Relaxed structures: Fd-3m ScNi2(111) on P4/nmm PrOCl(001)

5 cells of ScNi2(111) on 6 of PrOCl(001), with [1-21] along [100]; the film is strained by +1.0% and −2.9% in the plane and +0.8% along its normal. The learned potential PET-MAD placed the film on the substrate, for up to three pairs of terminations. DFT then relaxed up to 6 Å on each side of the interface, with the rest of the substrate held and the rest of the film rigid, and the same atoms of each slab alone.

The interface (36 Cl, 60 Ni, 36 O, 36 Pr and 30 Sc atoms), relaxed in r2SCAN+rVV10:
198
Lattice="-8.1358 0 0 -4.0679 -12.2037 0 0 0 44.8" pbc="T T F"
Cl -10.17 -12.202 6.586
Cl -6.102 -12.202 6.586
Cl -10.17 -8.134 6.586
Cl -6.102 -8.134 6.586
Cl -6.102 -4.066 6.586
Cl -2.034 -4.066 6.586
Pr -8.132 -10.171 8.01
Pr -4.064 -10.171 8.01
Pr -8.132 -6.103 8.01
Pr -4.064 -6.103 8.01
Pr -8.132 -2.035 8.01
Pr -4.064 -2.035 8.01
O -10.165 -10.17 9.237
O -6.097 -10.17 9.237
O -8.13 -8.135 9.24
O -4.062 -8.135 9.24
O -10.165 -6.102 9.237
O -6.097 -6.102 9.237
O -8.13 -4.067 9.24
O -4.062 -4.067 9.24
O -6.097 -2.034 9.237
O -2.029 -2.034 9.237
O -8.13 0.001 9.24
O -4.062 0.001 9.24
Pr -10.169 -12.202 10.46
Pr -6.101 -12.202 10.46
Pr -10.169 -8.134 10.46
Pr -6.101 -8.134 10.46
Pr -6.101 -4.066 10.46
Pr -2.033 -4.066 10.46
Cl -8.136 -10.17 11.834
Cl -4.068 -10.17 11.834
Cl -8.136 -6.102 11.834
Cl -4.068 -6.102 11.834
Cl -8.136 -2.034 11.834
Cl -4.068 -2.034 11.834
Cl -10.17 -8.136 13.582
Cl -6.102 -8.136 13.582
Cl -6.102 -4.068 13.582
Cl -2.034 -4.068 13.582
Cl -6.102 0 13.582
Cl -2.034 0 13.582
Pr -8.136 -10.17 14.911
Pr -4.068 -10.17 14.911
Pr -8.136 -6.102 14.911
Pr -4.068 -6.102 14.911
Pr -8.136 -2.034 14.911
Pr -4.068 -2.034 14.911
O -10.17 -10.17 16.11
O -6.102 -10.17 16.11
O -8.136 -8.136 16.11
O -4.068 -8.136 16.11
O -6.102 -6.102 16.11
O -2.034 -6.102 16.11
O -8.136 -4.068 16.11
O -4.068 -4.068 16.11
O -6.102 -2.034 16.11
O -2.034 -2.034 16.11
O -4.068 0 16.11
O 0 0 16.11
Pr -10.17 -8.136 17.309
Pr -6.102 -8.136 17.309
Pr -6.102 -4.068 17.309
Pr -2.034 -4.068 17.309
Pr -6.102 0 17.309
Pr -2.034 0 17.309
Cl -8.136 -10.17 18.638
Cl -4.068 -10.17 18.638
Cl -8.136 -6.102 18.638
Cl -4.068 -6.102 18.638
Cl -8.136 -2.034 18.638
Cl -4.068 -2.034 18.638
Cl -10.17 -8.136 20.386
Cl -6.102 -8.136 20.386
Cl -6.102 -4.068 20.386
Cl -2.034 -4.068 20.386
Cl -6.102 0 20.386
Cl -2.034 0 20.386
Pr -8.118 -10.171 21.71
Pr -4.071 -10.164 21.725
Pr -8.129 -6.115 21.74
Pr -4.062 -6.091 21.74
Pr -8.139 -2.042 21.724
Pr -4.05 -2.035 21.71
O -10.158 -10.165 22.907
O -6.098 -10.163 22.933
O -8.127 -8.161 22.945
O -4.063 -8.117 22.939
O -10.163 -6.105 22.94
O -6.096 -6.101 22.942
O -8.13 -4.09 22.939
O -4.06 -4.045 22.944
O -6.09 -2.042 22.907
O -2.03 -2.043 22.931
O -8.13 -0.001 22.904
O -4.056 -0.001 22.883
Pr -10.162 -8.154 24.13
Pr -6.094 -4.052 24.131
Pr -6.081 -0.001 24.087
Pr -2.03 -0.001 24.146
Pr -6.092 -8.139 24.163
Pr -2.024 -4.067 24.16
Cl -4.05 -10.14 25.324
Cl -8.12 -2.07 25.325
Cl -8.142 -6.279 25.421
Cl -4.068 -5.932 25.414
Cl -8.136 -10.413 25.532
Cl -4.063 -1.797 25.525
Sc -4.085 -0.02 27.731
Sc -4.204 -9.864 27.83
Sc -8.226 -7.169 27.843
Sc -4.163 -5.068 27.84
Sc -8.271 -2.374 27.83
Ni -9.659 -9.721 28.372
Ni -5.587 -7.405 28.386
Ni -9.656 -4.829 28.387
Ni -5.59 -2.515 28.373
Ni -1.532 -0.015 28.382
Sc -6.937 -9.721 28.954
Sc -2.839 -7.428 29.015
Sc -6.904 -4.809 29.015
Sc -2.87 -2.519 28.955
Sc -6.857 -0.018 29.012
Ni -8.95 -11.003 30.309
Ni -4.906 -10.996 30.349
Ni -8.968 -6.111 30.34
Ni -4.901 -6.126 30.342
Ni -4.883 -1.234 30.312
Ni -0.839 -1.242 30.348
Ni -2.874 -0.017 30.345
Ni -11.01 -9.796 30.369
Ni -4.906 -8.576 30.377
Ni -8.962 -8.547 30.362
Ni -6.946 -7.323 30.366
Ni -2.879 -4.914 30.364
Ni -8.973 -3.661 30.377
Ni -4.894 -3.69 30.364
Ni -6.942 -2.442 30.371
Sc -6.952 -9.783 31.875
Sc -2.884 -7.335 31.904
Sc -6.955 -4.898 31.905
Sc -2.883 -2.447 31.875
Sc -6.953 -0.015 31.897
Ni -4.262 -0.013 32.344
Ni -4.251 -9.785 32.358
Ni -8.326 -7.328 32.357
Ni -4.258 -4.903 32.357
Ni -8.319 -2.446 32.359
Sc -9.684 -9.78 32.84
Sc -5.627 -7.342 32.846
Sc -9.698 -4.89 32.846
Sc -5.615 -2.454 32.841
Sc -1.563 -0.014 32.845
Ni -11.735 -10.992 34.325
Ni -7.668 -10.999 34.324
Ni -5.627 -9.775 34.33
Ni -7.667 -8.551 34.325
Ni -3.6 -8.559 34.324
Ni -9.695 -7.334 34.33
Ni -7.668 -6.118 34.324
Ni -3.599 -6.11 34.325
Ni -5.627 -4.893 34.33
Ni -7.667 -3.67 34.325
Ni -3.6 -3.677 34.324
Ni -1.559 -2.452 34.33
Ni -7.668 -1.236 34.324
Ni -3.599 -1.229 34.325
Ni -5.627 -0.012 34.33
Sc -9.708 -9.776 35.836
Sc -5.64 -7.336 35.836
Sc -9.708 -4.895 35.836
Sc -5.64 -2.454 35.836
Sc -1.572 -0.014 35.836
Ni -7.005 -9.776 36.267
Ni -2.937 -7.335 36.267
Ni -7.005 -4.894 36.267
Ni -2.937 -2.453 36.267
Ni -7.005 -0.013 36.267
Sc -4.313 -9.776 37.019
Sc -8.38 -7.335 37.019
Sc -4.313 -4.894 37.019
Sc -8.38 -2.454 37.019
Sc -4.313 -0.013 37.019
Ni -10.408 -10.979 38.16
Ni -6.34 -11.016 38.16
Ni -8.392 -9.779 38.159
Ni -10.408 -8.575 38.16
Ni -6.34 -8.538 38.16
Ni -4.324 -7.338 38.159
Ni -6.34 -6.135 38.16
Ni -2.272 -6.097 38.16
Ni -8.392 -4.897 38.159
Ni -6.34 -3.656 38.16
Ni -2.272 -3.694 38.16
Ni -4.324 -2.457 38.159
Ni -6.34 -1.253 38.16
Ni -2.272 -1.216 38.16
Ni -0.256 -0.016 38.159

The strained slab of Fd-3m ScNi2(111) alone (60 Ni and 30 Sc atoms), relaxed in r2SCAN+rVV10:
90
Lattice="-8.1358 0 0 -4.0679 -12.2037 0 0 0 24" pbc="T T F"
Sc -4.12 -9.788 6.804
Sc -8.188 -7.348 6.804
Sc -4.12 -4.907 6.804
Sc -8.188 -2.466 6.804
Sc -4.12 -0.025 6.804
Ni -9.586 -9.786 7.369
Ni -5.518 -7.345 7.369
Ni -9.586 -4.904 7.369
Ni -5.518 -2.463 7.369
Ni -1.45 -0.023 7.369
Sc -6.883 -9.787 7.972
Sc -2.815 -7.346 7.972
Sc -6.883 -4.906 7.972
Sc -2.815 -2.465 7.972
Sc -6.883 -0.024 7.972
Ni -8.929 -11.015 9.334
Ni -4.861 -10.998 9.333
Ni -10.975 -9.787 9.326
Ni -8.929 -8.557 9.333
Ni -4.862 -8.575 9.334
Ni -6.907 -7.346 9.326
Ni -8.929 -6.134 9.334
Ni -4.861 -6.117 9.333
Ni -2.84 -4.905 9.326
Ni -8.929 -3.676 9.333
Ni -4.862 -3.693 9.334
Ni -6.907 -2.464 9.326
Ni -0.794 -1.252 9.334
Ni -4.861 -1.235 9.333
Ni -2.84 -0.024 9.326
Sc -6.907 -9.785 10.87
Sc -2.839 -7.344 10.87
Sc -6.907 -4.903 10.87
Sc -2.839 -2.462 10.87
Sc -6.907 -0.022 10.87
Ni -4.204 -9.785 11.333
Ni -8.272 -7.344 11.333
Ni -4.204 -4.903 11.333
Ni -8.272 -2.462 11.333
Ni -4.204 -0.022 11.333
Sc -9.644 -9.785 11.817
Sc -5.576 -7.344 11.817
Sc -9.644 -4.904 11.817
Sc -5.576 -2.463 11.817
Sc -1.508 -0.022 11.817
Ni -11.685 -11 13.303
Ni -7.618 -11.007 13.302
Ni -5.577 -9.782 13.308
Ni -7.617 -8.559 13.303
Ni -3.55 -8.566 13.302
Ni -9.645 -7.342 13.308
Ni -7.618 -6.126 13.302
Ni -3.549 -6.118 13.303
Ni -5.577 -4.901 13.308
Ni -7.617 -3.678 13.303
Ni -3.55 -3.685 13.302
Ni -1.509 -2.46 13.308
Ni -7.618 -1.244 13.302
Ni -3.549 -1.237 13.303
Ni -5.577 -0.02 13.308
Sc -9.658 -9.784 14.813
Sc -5.59 -7.344 14.813
Sc -9.658 -4.903 14.813
Sc -5.59 -2.462 14.813
Sc -1.522 -0.021 14.813
Ni -6.955 -9.784 15.245
Ni -2.887 -7.343 15.245
Ni -6.955 -4.902 15.245
Ni -2.887 -2.461 15.245
Ni -6.955 -0.021 15.245
Sc -4.262 -9.784 15.996
Sc -8.33 -7.343 15.996
Sc -4.262 -4.902 15.996
Sc -8.33 -2.462 15.996
Sc -4.262 -0.021 15.996
Ni -10.358 -10.987 17.137
Ni -6.29 -11.024 17.137
Ni -8.341 -9.787 17.137
Ni -10.358 -8.583 17.137
Ni -6.29 -8.546 17.137
Ni -4.273 -7.346 17.137
Ni -6.29 -6.142 17.137
Ni -2.222 -6.105 17.137
Ni -8.341 -4.905 17.137
Ni -6.29 -3.664 17.137
Ni -2.222 -3.702 17.137
Ni -4.273 -2.464 17.137
Ni -6.29 -1.261 17.137
Ni -2.222 -1.224 17.137
Ni -0.205 -0.024 17.137

The interface (36 Cl, 60 Ni, 36 O, 36 Pr and 30 Sc atoms), relaxed in r2SCAN+rVV10:
198
Lattice="-8.1358 0 0 -4.0679 -12.2037 0 0 0 44.8" pbc="T T F"
Cl -10.17 -12.202 6.77
Cl -6.102 -12.202 6.77
Cl -10.17 -8.134 6.77
Cl -6.102 -8.134 6.77
Cl -6.102 -4.066 6.77
Cl -2.034 -4.066 6.77
Pr -8.132 -10.171 8.194
Pr -4.064 -10.171 8.194
Pr -8.132 -6.103 8.194
Pr -4.064 -6.103 8.194
Pr -8.132 -2.035 8.194
Pr -4.064 -2.035 8.194
O -10.165 -10.17 9.421
O -6.097 -10.17 9.421
O -8.13 -8.135 9.423
O -4.062 -8.135 9.423
O -10.165 -6.102 9.421
O -6.097 -6.102 9.421
O -8.13 -4.067 9.423
O -4.062 -4.067 9.423
O -6.097 -2.034 9.421
O -2.029 -2.034 9.421
O -8.13 0.001 9.423
O -4.062 0.001 9.423
Pr -10.169 -12.202 10.644
Pr -6.101 -12.202 10.644
Pr -10.169 -8.134 10.644
Pr -6.101 -8.134 10.644
Pr -6.101 -4.066 10.644
Pr -2.033 -4.066 10.644
Cl -8.136 -10.17 12.018
Cl -4.068 -10.17 12.018
Cl -8.136 -6.102 12.018
Cl -4.068 -6.102 12.018
Cl -8.136 -2.034 12.018
Cl -4.068 -2.034 12.018
Cl -10.17 -8.136 13.765
Cl -6.102 -8.136 13.765
Cl -6.102 -4.068 13.765
Cl -2.034 -4.068 13.765
Cl -6.102 0 13.765
Cl -2.034 0 13.765
Pr -8.136 -10.17 15.094
Pr -4.068 -10.17 15.094
Pr -8.136 -6.102 15.094
Pr -4.068 -6.102 15.094
Pr -8.136 -2.034 15.094
Pr -4.068 -2.034 15.094
O -10.17 -10.17 16.293
O -6.102 -10.17 16.293
O -8.136 -8.136 16.293
O -4.068 -8.136 16.293
O -6.102 -6.102 16.293
O -2.034 -6.102 16.293
O -8.136 -4.068 16.293
O -4.068 -4.068 16.293
O -6.102 -2.034 16.293
O -2.034 -2.034 16.293
O -4.068 0 16.293
O 0 0 16.293
Pr -10.17 -8.136 17.492
Pr -6.102 -8.136 17.492
Pr -6.102 -4.068 17.492
Pr -2.034 -4.068 17.492
Pr -6.102 0 17.492
Pr -2.034 0 17.492
Cl -8.136 -10.17 18.821
Cl -4.068 -10.17 18.821
Cl -8.136 -6.102 18.821
Cl -4.068 -6.102 18.821
Cl -8.136 -2.034 18.821
Cl -4.068 -2.034 18.821
Cl -10.17 -8.136 20.569
Cl -6.102 -8.136 20.569
Cl -6.102 -4.068 20.569
Cl -2.034 -4.068 20.569
Cl -6.102 0 20.569
Cl -2.034 0 20.569
Pr -8.126 -10.164 21.893
Pr -4.059 -10.17 21.903
Pr -8.131 -6.096 21.915
Pr -4.063 -6.11 21.915
Pr -8.128 -2.034 21.902
Pr -4.059 -2.042 21.893
O -10.16 -10.165 23.098
O -6.088 -10.164 23.109
O -8.129 -8.134 23.106
O -4.065 -8.141 23.136
O -10.164 -6.101 23.12
O -6.095 -6.104 23.12
O -8.133 -4.064 23.131
O -4.062 -4.072 23.107
O -6.092 -2.041 23.099
O -2.021 -2.04 23.107
O -8.129 0 23.102
O -4.053 -0.001 23.066
Pr -10.157 -8.139 24.323
Pr -6.11 -8.145 24.329
Pr -6.092 -4.066 24.323
Pr -2.04 -4.06 24.328
Pr -6.072 -0.001 24.295
Pr -2.043 0 24.302
Cl -8.117 -10.216 25.559
Cl -4 -10.229 25.597
Cl -8.15 -6.12 25.575
Cl -4.084 -6.082 25.586
Cl -8.081 -1.981 25.594
Cl -4.051 -1.988 25.555
Ni -11.07 -11.03 27.646
Ni -7.033 -10.995 27.64
Ni -2.958 -6.202 27.622
Ni -7.033 -6.082 27.619
Ni -2.969 -1.305 27.631
Ni -7.01 -1.25 27.637
Ni -4.963 -9.774 27.674
Ni -2.911 -8.616 27.737
Ni -9.019 -7.385 27.694
Ni -4.952 -4.908 27.685
Ni -6.973 -3.664 27.746
Ni -0.894 -2.523 27.671
Ni -4.951 -0.044 27.735
Ni -6.98 -8.519 27.759
Ni -2.913 -3.769 27.764
Sc -0.953 -0.046 28.818
Sc -9.048 -9.811 28.882
Sc -4.989 -7.359 28.881
Sc -9.053 -4.935 28.884
Sc -4.982 -2.481 28.885
Ni -6.304 -9.832 29.587
Ni -10.403 -7.337 29.58
Ni -6.327 -4.957 29.579
Ni -2.237 -2.456 29.587
Ni -6.382 -0.047 29.564
Sc -3.628 -0.042 30.049
Sc -3.641 -9.822 30.067
Sc -7.699 -7.364 30.067
Sc -3.631 -4.927 30.068
Sc -7.708 -2.469 30.068
Ni -9.758 -11.025 31.537
Ni -7.731 -9.81 31.533
Ni -9.753 -8.588 31.541
Ni -3.657 -7.368 31.543
Ni -7.725 -4.923 31.541
Ni -5.688 -3.701 31.541
Ni -3.662 -2.482 31.535
Ni -5.687 -1.263 31.539
Ni -5.686 -11.027 31.565
Ni -5.687 -8.587 31.553
Ni -9.755 -6.142 31.557
Ni -5.683 -6.145 31.559
Ni -1.614 -3.7 31.55
Ni -1.623 -1.259 31.565
Ni -7.729 -0.043 31.55
Sc -3.664 -9.802 33.021
Sc -7.732 -7.361 33.021
Sc -3.664 -4.92 33.021
Sc -7.732 -2.48 33.021
Sc -3.664 -0.039 33.021
Ni -9.108 -9.804 33.534
Ni -5.04 -7.364 33.534
Ni -9.108 -4.923 33.534
Ni -5.04 -2.482 33.534
Ni -0.972 -0.041 33.534
Sc -6.409 -9.801 33.988
Sc -10.477 -7.361 33.988
Sc -6.409 -4.92 33.988
Sc -2.341 -2.479 33.988
Sc -6.409 -0.038 33.988
Ni -8.444 -11.021 35.526
Ni -4.378 -11.033 35.525
Ni -10.474 -9.806 35.529
Ni -8.446 -8.593 35.525
Ni -4.376 -8.581 35.526
Ni -6.406 -7.366 35.529
Ni -4.378 -6.152 35.525
Ni -8.444 -6.14 35.526
Ni -2.338 -4.925 35.529
Ni -8.446 -3.711 35.525
Ni -4.376 -3.699 35.526
Ni -6.406 -2.484 35.529
Ni -8.444 -1.258 35.526
Ni -4.378 -1.27 35.525
Ni -2.338 -0.044 35.529
Sc -6.403 -9.807 36.908
Sc -10.47 -7.366 36.908
Sc -6.403 -4.925 36.908
Sc -2.335 -2.485 36.908
Sc -6.403 -0.044 36.908
Ni -3.707 -9.808 37.485
Ni -7.774 -7.367 37.485
Ni -3.706 -4.927 37.485
Ni -7.774 -2.486 37.485
Ni -3.707 -0.045 37.485
Sc -9.166 -9.804 38.007
Sc -5.098 -7.363 38.007
Sc -9.166 -4.922 38.007
Sc -5.098 -2.482 38.007
Sc -1.03 -0.041 38.007

The strained slab of Fd-3m ScNi2(111) alone (60 Ni and 30 Sc atoms), relaxed in r2SCAN+rVV10:
90
Lattice="-8.1358 0 0 -4.0679 -12.2037 0 0 0 24" pbc="T T F"
Ni -11.044 -11.014 6.841
Ni -6.971 -11.039 6.838
Ni -6.977 -8.573 6.841
Ni -2.903 -8.599 6.838
Ni -6.971 -6.158 6.838
Ni -2.909 -6.133 6.841
Ni -6.977 -3.692 6.841
Ni -2.903 -3.717 6.838
Ni -6.97 -1.276 6.838
Ni -2.909 -1.251 6.841
Ni -4.926 -9.803 6.855
Ni -8.994 -7.362 6.855
Ni -4.926 -4.921 6.855
Ni -0.858 -2.48 6.855
Ni -4.926 -0.039 6.855
Sc -9.002 -9.807 7.984
Sc -4.934 -7.367 7.984
Sc -9.002 -4.926 7.983
Sc -4.934 -2.485 7.985
Sc -0.866 -0.045 7.984
Ni -6.314 -9.808 8.726
Ni -10.382 -7.367 8.726
Ni -6.314 -4.927 8.726
Ni -2.246 -2.486 8.726
Ni -6.314 -0.045 8.727
Sc -3.605 -9.806 9.191
Sc -7.672 -7.365 9.19
Sc -3.605 -4.924 9.19
Sc -7.673 -2.484 9.19
Sc -3.604 -0.042 9.191
Ni -9.718 -11.028 10.687
Ni -5.647 -11.027 10.687
Ni -7.686 -9.808 10.683
Ni -9.715 -8.586 10.687
Ni -5.65 -8.588 10.687
Ni -3.618 -7.367 10.683
Ni -9.718 -6.147 10.687
Ni -5.647 -6.146 10.687
Ni -7.686 -4.927 10.683
Ni -5.65 -3.706 10.687
Ni -1.579 -3.705 10.687
Ni -3.618 -2.486 10.683
Ni -5.647 -1.264 10.687
Ni -1.582 -1.265 10.687
Ni -7.686 -0.045 10.683
Sc -3.62 -9.804 12.154
Sc -7.688 -7.363 12.154
Sc -3.62 -4.922 12.154
Sc -7.688 -2.482 12.154
Sc -3.62 -0.041 12.154
Ni -9.064 -9.806 12.667
Ni -4.996 -7.365 12.667
Ni -9.064 -4.925 12.667
Ni -4.996 -2.484 12.667
Ni -0.928 -0.043 12.667
Sc -6.365 -9.803 13.121
Sc -10.433 -7.362 13.121
Sc -6.365 -4.922 13.121
Sc -2.297 -2.481 13.121
Sc -6.365 -0.04 13.121
Ni -8.4 -11.023 14.658
Ni -4.334 -11.035 14.658
Ni -10.43 -9.809 14.661
Ni -8.402 -8.595 14.658
Ni -4.332 -8.583 14.658
Ni -6.362 -7.368 14.661
Ni -4.334 -6.154 14.658
Ni -8.4 -6.142 14.658
Ni -2.294 -4.927 14.661
Ni -8.402 -3.713 14.658
Ni -4.332 -3.701 14.658
Ni -6.362 -2.486 14.661
Ni -8.4 -1.26 14.658
Ni -4.334 -1.272 14.658
Ni -2.294 -0.046 14.661
Sc -6.359 -9.809 16.041
Sc -10.426 -7.368 16.041
Sc -6.358 -4.927 16.041
Sc -2.291 -2.486 16.041
Sc -6.359 -0.046 16.041
Ni -3.662 -9.81 16.617
Ni -7.73 -7.369 16.617
Ni -3.662 -4.929 16.617
Ni -7.73 -2.488 16.617
Ni -3.662 -0.047 16.617
Sc -9.121 -9.806 17.14
Sc -5.054 -7.365 17.14
Sc -9.121 -4.924 17.14
Sc -5.054 -2.483 17.14
Sc -0.986 -0.043 17.14

The interface (36 Cl, 60 Ni, 36 O, 36 Pr and 30 Sc atoms), relaxed in r2SCAN+rVV10:
198
Lattice="-8.1358 0 0 -4.0679 -12.2037 0 0 0 46.08" pbc="T T F"
Cl -10.17 -12.202 6.776
Cl -6.102 -12.202 6.776
Cl -10.17 -8.134 6.776
Cl -6.102 -8.134 6.776
Cl -6.102 -4.066 6.776
Cl -2.034 -4.066 6.776
Pr -8.132 -10.171 8.2
Pr -4.064 -10.171 8.2
Pr -8.132 -6.103 8.2
Pr -4.064 -6.103 8.2
Pr -8.132 -2.035 8.2
Pr -4.064 -2.035 8.2
O -10.165 -10.17 9.427
O -6.097 -10.17 9.427
O -8.13 -8.135 9.429
O -4.062 -8.135 9.429
O -10.165 -6.102 9.427
O -6.097 -6.102 9.427
O -8.13 -4.067 9.429
O -4.062 -4.067 9.429
O -6.097 -2.034 9.427
O -2.029 -2.034 9.427
O -8.13 0.001 9.429
O -4.062 0.001 9.429
Pr -10.169 -12.202 10.65
Pr -6.101 -12.202 10.65
Pr -10.169 -8.134 10.65
Pr -6.101 -8.134 10.65
Pr -6.101 -4.066 10.65
Pr -2.033 -4.066 10.65
Cl -8.136 -10.17 12.024
Cl -4.068 -10.17 12.024
Cl -8.136 -6.102 12.024
Cl -4.068 -6.102 12.024
Cl -8.136 -2.034 12.024
Cl -4.068 -2.034 12.024
Cl -10.17 -8.136 13.771
Cl -6.102 -8.136 13.771
Cl -6.102 -4.068 13.771
Cl -2.034 -4.068 13.771
Cl -6.102 0 13.771
Cl -2.034 0 13.771
Pr -8.136 -10.17 15.1
Pr -4.068 -10.17 15.1
Pr -8.136 -6.102 15.1
Pr -4.068 -6.102 15.1
Pr -8.136 -2.034 15.1
Pr -4.068 -2.034 15.1
O -10.17 -10.17 16.299
O -6.102 -10.17 16.299
O -8.136 -8.136 16.299
O -4.068 -8.136 16.299
O -6.102 -6.102 16.299
O -2.034 -6.102 16.299
O -8.136 -4.068 16.299
O -4.068 -4.068 16.299
O -6.102 -2.034 16.299
O -2.034 -2.034 16.299
O -4.068 0 16.299
O 0 0 16.299
Pr -10.17 -8.136 17.498
Pr -6.102 -8.136 17.498
Pr -6.102 -4.068 17.498
Pr -2.034 -4.068 17.498
Pr -6.102 0 17.498
Pr -2.034 0 17.498
Cl -8.136 -10.17 18.827
Cl -4.068 -10.17 18.827
Cl -8.136 -6.102 18.827
Cl -4.068 -6.102 18.827
Cl -8.136 -2.034 18.827
Cl -4.068 -2.034 18.827
Cl -10.17 -8.136 20.575
Cl -6.102 -8.136 20.575
Cl -6.102 -4.068 20.575
Cl -2.034 -4.068 20.575
Cl -6.102 0 20.575
Cl -2.034 0 20.575
Pr -8.136 -10.166 21.925
Pr -4.068 -10.172 21.926
Pr -8.139 -6.106 21.889
Pr -4.067 -6.103 21.91
Pr -8.139 -2.028 21.891
Pr -4.067 -2.031 21.913
O -8.136 -12.191 23.14
O -10.169 -10.17 23.136
O -6.103 -10.169 23.135
O -8.136 -8.121 23.129
O -4.068 -8.146 23.138
O -10.167 -6.108 23.107
O -6.107 -6.107 23.106
O -8.137 -4.067 23.062
O -4.069 -4.067 23.112
O -6.107 -2.027 23.11
O -2.031 -2.026 23.111
O -8.136 -0.014 23.134
Pr -10.164 -8.124 24.327
Pr -6.109 -8.121 24.322
Pr -6.128 -4.069 24.289
Pr -2.013 -4.069 24.302
Pr -6.108 -0.012 24.325
Pr -2.029 -0.008 24.328
Cl -4.063 -6.12 25.604
Cl -4.063 -2.011 25.608
Cl -4.067 -10.307 25.681
Cl -8.135 -10.018 25.688
Cl -8.149 -5.895 25.745
Cl -8.149 -2.254 25.752
Sc -3.989 -11.242 28.132
Sc -8.057 -9.043 28.13
Sc -8.067 -4.026 28.054
Sc -4.006 -1.629 28.149
Sc -4.005 -6.447 28.151
Ni -10.099 -7.708 29.419
Ni -6.042 -7.697 29.42
Ni -6.05 -5.263 29.439
Ni -1.955 -5.236 29.444
Ni -6.046 -2.811 29.443
Ni -1.961 -2.838 29.443
Ni -6.045 -0.378 29.418
Ni -1.96 -0.367 29.418
Ni -8.043 -11.375 29.494
Ni -6.032 -10.16 29.474
Ni -10.096 -10.117 29.476
Ni -3.974 -8.907 29.493
Ni -8.043 -6.486 29.494
Ni -3.979 -4.04 29.469
Ni -8.043 -1.591 29.493
Sc -8.09 -4.035 30.945
Sc -4.026 -11.365 30.993
Sc -8.092 -8.908 30.99
Sc -4.029 -6.476 31.002
Sc -4.029 -1.594 31.001
Ni -9.475 -11.375 31.399
Ni -5.405 -8.9 31.399
Ni -9.483 -6.483 31.387
Ni -5.394 -4.036 31.392
Ni -1.347 -1.586 31.387
Sc -6.768 -11.354 31.936
Sc -10.834 -8.921 31.936
Sc -6.775 -6.468 31.934
Sc -2.688 -4.036 31.931
Sc -6.775 -1.603 31.933
Ni -10.84 -11.356 33.402
Ni -8.808 -10.139 33.394
Ni -4.742 -10.132 33.395
Ni -6.772 -8.914 33.401
Ni -8.812 -7.692 33.395
Ni -4.742 -7.697 33.398
Ni -2.703 -6.473 33.401
Ni -8.809 -5.256 33.389
Ni -4.743 -5.249 33.397
Ni -6.774 -4.034 33.392
Ni -8.81 -2.812 33.389
Ni -4.742 -2.819 33.396
Ni -2.703 -1.595 33.401
Ni -4.744 -0.371 33.399
Ni -0.675 -0.377 33.394
Sc -6.784 -11.355 34.898
Sc -10.851 -8.914 34.898
Sc -6.784 -6.474 34.898
Sc -2.716 -4.033 34.898
Sc -6.784 -1.592 34.898
Ni -4.089 -11.355 35.37
Ni -8.157 -8.915 35.37
Ni -4.089 -6.474 35.37
Ni -8.157 -4.033 35.37
Ni -4.089 -1.592 35.37
Sc -9.529 -11.354 35.885
Sc -5.461 -8.914 35.885
Sc -9.529 -6.473 35.885
Sc -5.461 -4.032 35.885
Sc -1.393 -1.591 35.885
Ni -5.457 -11.357 37.329
Ni -7.493 -10.134 37.325
Ni -3.429 -10.131 37.323
Ni -9.525 -8.917 37.329
Ni -7.497 -7.69 37.323
Ni -3.425 -7.694 37.325
Ni -5.457 -6.476 37.329
Ni -7.493 -5.253 37.325
Ni -3.429 -5.249 37.323
Ni -1.389 -4.035 37.329
Ni -7.497 -2.808 37.323
Ni -3.425 -2.812 37.325
Ni -5.457 -1.594 37.329
Ni -7.493 -0.371 37.325
Ni -3.429 -0.368 37.323
Sc -9.543 -11.358 38.854
Sc -5.475 -8.917 38.854
Sc -9.543 -6.476 38.854
Sc -5.475 -4.035 38.854
Sc -1.407 -1.595 38.854
Ni -6.833 -11.353 39.216
Ni -10.901 -8.912 39.216
Ni -6.833 -6.472 39.216
Ni -2.765 -4.031 39.216
Ni -6.833 -1.59 39.216
